Relaxed structures from a DFT study of a free-standing (0001) film of 3 cation layers cut from wurtzite (P63mc) ZnO; bare, faces named by its polarization as cut

They can include metastable forms, forms that only their symmetry keeps from distorting, and reference structures, such as a clean host or a free molecule. Many lattices were held, and may come from another functional. Learned potentials proposed many of the starting structures, and made any amorphous part.

A film (3 O and 3 Zn atoms), relaxed in r2SCAN+rVV10:
6
Lattice="3.2307 0 0 1.6153 2.7978 0 0 0 18.9" pbc="T T F"
O 3.215 1.896 7.02
Zn 1.599 0.964 7.069
Zn 3.215 1.897 9.45
O 1.6 0.964 9.45
Zn 1.6 0.965 11.831
O 3.215 1.897 11.88
